Relaxed structures from a DFT study of a free-standing (11-20) film of 6 cation layers cut from wurtzite (P63mc) ZnO; bare

They can include metastable forms, forms that only their symmetry keeps from distorting, and reference structures, such as a clean host or a free molecule. Many lattices were held, and may come from another functional. Learned potentials proposed many of the starting structures, and made any amorphous part.

A film (12 O and 12 Zn atoms), relaxed in r2SCAN+rVV10:
24
Lattice="5.2 0 0 0 5.5957 0 0 0 22.1" pbc="T T F"
O 1.944 1.829 6.993
O 4.544 3.781 6.992
Zn 0.117 2.092 7.242
Zn 2.717 3.519 7.243
Zn 2.577 0.898 8.569
O 4.549 0.966 8.628
O 1.949 4.642 8.63
Zn 5.177 4.709 8.57
O 1.954 1.847 10.222
O 4.554 3.756 10.221
Zn 5.176 1.886 10.272
Zn 2.576 3.717 10.272
Zn 2.576 0.918 11.829
Zn 5.176 4.683 11.829
O 4.554 0.957 11.879
O 1.954 4.644 11.88
O 1.947 1.84 13.471
Zn 5.176 1.908 13.531
Zn 2.576 3.692 13.532
O 4.547 3.76 13.471
Zn 2.714 0.716 14.858
Zn 0.114 4.885 14.859
O 4.541 0.979 15.107
O 1.941 4.622 15.108
